Relaxed surfaces of CaGa4O7 (C2/c)

Miller indices refer to the conventional cell with roughly a = 13.1 Å, b = 9.1 Å, c = 5.6 Å, beta = 105.2°. A slab's termination, or an adsorbate's site, needn't be the most stable one. Unless it was free, the lattice is the bulk crystal's, which may come from another functional.

A (100) slab (4 Ca, 16 Ga and 28 O atoms), relaxed in RPBE:
48
Lattice="5.7359 0 0 0 9.306 0 0 0 28.0375" pbc="T T F"
O 2.725 4.207 7.818
Ca 1.599 2.076 8.165
O 0.335 9.221 8.719
O 5.203 2.485 8.79
O 2.958 0.533 8.939
Ga 4.236 4.016 9.062
Ga 1.763 5.195 9.173
O 2.466 6.841 9.273
Ga 4.672 0.781 9.513
Ga 1.799 8.484 9.573
O 5.681 5.121 9.827
O 2.773 3.868 10.275
O 4.459 0.583 11.442
O 1.563 8.811 11.486
Ga 5.726 5.422 11.826
Ga 2.874 3.849 12.136
Ga 2.793 0.605 12.428
O 4.928 7.004 12.402
Ga 5.633 8.714 12.417
O 1.723 5.284 12.544
O 4.678 4.057 12.583
O 2.114 2.284 12.755
Ca 3.104 6.626 13.941
O 0.182 0.322 14.025
O 3.138 8.984 14.013
Ca 0.216 2.68 14.097
O 1.206 7.023 15.282
O 1.597 4.022 15.493
O 4.377 5.25 15.454
Ga 3.423 0.593 15.621
O 4.127 2.302 15.635
Ga 0.527 8.701 15.61
Ga 0.446 5.457 15.901
Ga 3.33 3.884 16.211
O 1.757 0.495 16.552
O 4.596 8.723 16.595
O 0.547 5.438 17.763
O 3.375 4.185 18.211
Ga 1.521 0.822 18.464
Ga 4.384 8.525 18.524
O 0.854 2.466 18.764
Ga 1.557 4.111 18.864
Ga 4.82 5.29 18.975
O 0.362 8.773 19.098
O 3.852 6.821 19.247
O 2.985 0.085 19.319
Ca 1.721 7.23 19.872
O 0.595 5.099 20.219

A (100) slab with H added as an adsorbate (4 Ca, 16 Ga, 1 H and 28 O atoms), relaxed in RPBE with the first 36 atoms held:
49
Lattice="5.7359 0 0 0 9.306 0 0 0 28.0375" pbc="T T F"
O 2.725 4.207 6.568
Ca 1.599 2.076 6.915
O 5.203 2.485 7.54
O 0.335 9.221 7.469
O 2.958 0.533 7.689
Ga 4.236 4.016 7.812
Ga 1.763 5.195 7.923
O 2.466 6.841 8.023
Ga 4.672 0.781 8.263
Ga 1.799 8.484 8.323
O 5.681 5.121 8.577
O 2.773 3.868 9.025
O 4.459 0.583 10.192
O 1.563 8.811 10.236
Ga 5.726 5.422 10.576
Ga 2.874 3.849 10.886
Ga 2.793 0.605 11.178
O 4.928 7.004 11.152
Ga 5.633 8.714 11.167
O 4.678 4.057 11.333
O 1.723 5.284 11.294
O 2.114 2.284 11.505
Ca 3.104 6.626 12.691
O 0.182 0.322 12.775
Ca 0.216 2.68 12.847
O 3.138 8.984 12.763
O 1.206 7.023 14.032
O 1.597 4.022 14.243
O 4.377 5.25 14.204
Ga 3.423 0.593 14.371
O 4.127 2.302 14.385
Ga 0.527 8.701 14.36
Ga 0.446 5.457 14.651
Ga 3.33 3.884 14.961
O 1.757 0.495 15.302
O 4.596 8.723 15.345
O 0.538 5.384 16.667
O 3.315 4.03 16.845
Ga 1.519 0.821 17.235
Ga 4.404 8.542 17.243
Ga 1.581 4.032 17.591
O 0.804 2.421 17.705
Ga 4.617 5.164 17.708
O 3.804 6.818 17.719
O 0.367 8.767 17.862
O 3.007 0.096 18.075
Ca 1.82 7.275 18.563
O 1.769 5.019 19.254
H 1.502 4.453 19.995

A (100) slab with H added as an adsorbate (4 Ca, 16 Ga, 1 H and 28 O atoms, net moment 1 μB), relaxed in RPBE with the first 36 atoms held:
49
Lattice="5.7359 0 0 0 9.306 0 0 0 28.0375" pbc="T T F"
O 2.725 4.207 6.568
Ca 1.599 2.076 6.915
O 5.203 2.485 7.54
O 0.335 9.221 7.469
O 2.958 0.533 7.689
Ga 4.236 4.016 7.812
Ga 1.763 5.195 7.923
O 2.466 6.841 8.023
Ga 4.672 0.781 8.263
Ga 1.799 8.484 8.323
O 5.681 5.121 8.577
O 2.773 3.868 9.025
O 4.459 0.583 10.192
O 1.563 8.811 10.236
Ga 5.726 5.422 10.576
Ga 2.874 3.849 10.886
Ga 2.793 0.605 11.178
O 4.928 7.004 11.152
Ga 5.633 8.714 11.167
O 4.678 4.057 11.333
O 1.723 5.284 11.294
O 2.114 2.284 11.505
Ca 3.104 6.626 12.691
O 0.182 0.322 12.775
Ca 0.216 2.68 12.847
O 3.138 8.984 12.763
O 1.206 7.023 14.032
O 1.597 4.022 14.243
O 4.377 5.25 14.204
Ga 3.423 0.593 14.371
O 4.127 2.302 14.385
Ga 0.527 8.701 14.36
Ga 0.446 5.457 14.651
Ga 3.33 3.884 14.961
O 1.757 0.495 15.302
O 4.596 8.723 15.345
O 0.532 5.382 16.658
O 3.309 4.04 16.837
Ga 1.519 0.821 17.236
Ga 4.403 8.536 17.242
Ga 1.58 4.037 17.586
O 0.808 2.422 17.699
Ga 4.62 5.155 17.725
O 3.805 6.814 17.707
O 0.367 8.766 17.86
O 3.007 0.095 18.071
Ca 1.821 7.265 18.542
O 1.779 5.017 19.252
H 1.38 4.487 19.959

A (100) slab with H added as an adsorbate (4 Ca, 16 Ga, 1 H and 28 O atoms, net moment 0.3 μB), relaxed in RPBE with the first 36 atoms held:
49
Lattice="5.7359 0 0 0 9.306 0 0 0 28.0375" pbc="T T F"
O 2.725 4.207 6.568
Ca 1.599 2.076 6.915
O 5.203 2.485 7.54
O 0.335 9.221 7.469
O 2.958 0.533 7.689
Ga 4.236 4.016 7.812
Ga 1.763 5.195 7.923
O 2.466 6.841 8.023
Ga 4.672 0.781 8.263
Ga 1.799 8.484 8.323
O 5.681 5.121 8.577
O 2.773 3.868 9.025
O 4.459 0.583 10.192
O 1.563 8.811 10.236
Ga 5.726 5.422 10.576
Ga 2.874 3.849 10.886
Ga 2.793 0.605 11.178
O 4.928 7.004 11.152
Ga 5.633 8.714 11.167
O 4.678 4.057 11.333
O 1.723 5.284 11.294
O 2.114 2.284 11.505
Ca 3.104 6.626 12.691
O 0.182 0.322 12.775
Ca 0.216 2.68 12.847
O 3.138 8.984 12.763
O 1.206 7.023 14.032
O 1.597 4.022 14.243
O 4.377 5.25 14.204
Ga 3.423 0.593 14.371
O 4.127 2.302 14.385
Ga 0.527 8.701 14.36
Ga 0.446 5.457 14.651
Ga 3.33 3.884 14.961
O 1.757 0.495 15.302
O 4.596 8.723 15.345
O 0.427 5.404 16.553
O 3.304 4.139 16.948
Ga 1.673 0.725 17.191
Ga 4.468 8.582 17.278
O 0.853 2.422 17.595
Ga 1.539 4.253 17.657
Ga 4.687 5.325 17.832
H 5.668 2.336 17.909
O 0.498 8.752 17.894
O 3.304 0.534 17.966
O 3.787 6.969 18.019
Ca 1.687 7.135 18.838
O 0.576 5.126 19.062

A (100) slab (4 Ca, 16 Ga and 28 O atoms), relaxed in RPBE with the first 36 atoms held:
48
Lattice="5.7359 0 0 0 9.306 0 0 0 28.0375" pbc="T T F"
O 2.725 4.207 6.568
Ca 1.599 2.076 6.915
O 5.203 2.485 7.54
O 0.335 9.221 7.469
O 2.958 0.533 7.689
Ga 4.236 4.016 7.812
Ga 1.763 5.195 7.923
O 2.466 6.841 8.023
Ga 4.672 0.781 8.263
Ga 1.799 8.484 8.323
O 5.681 5.121 8.577
O 2.773 3.868 9.025
O 4.459 0.583 10.192
O 1.563 8.811 10.236
Ga 5.726 5.422 10.576
Ga 2.874 3.849 10.886
Ga 2.793 0.605 11.178
O 4.928 7.004 11.152
Ga 5.633 8.714 11.167
O 4.678 4.057 11.333
O 1.723 5.284 11.294
O 2.114 2.284 11.505
Ca 3.104 6.626 12.691
O 0.182 0.322 12.775
Ca 0.216 2.68 12.847
O 3.138 8.984 12.763
O 1.206 7.023 14.032
O 1.597 4.022 14.243
O 4.377 5.25 14.204
Ga 3.423 0.593 14.371
O 4.127 2.302 14.385
Ga 0.527 8.701 14.36
Ga 0.446 5.457 14.651
Ga 3.33 3.884 14.961
O 1.757 0.495 15.302
O 4.596 8.723 15.345
O 0.437 5.425 16.569
O 3.279 4.25 16.85
Ga 1.598 0.965 17.22
Ga 4.504 5.548 17.272
Ga 4.497 8.77 17.296
O 0.862 2.59 17.503
Ga 1.54 4.222 17.833
O 0.484 8.896 17.877
O 3.912 7.069 17.971
O 3.144 0.407 18.065
Ca 1.883 7.466 18.919
O 1.453 5.37 19.193
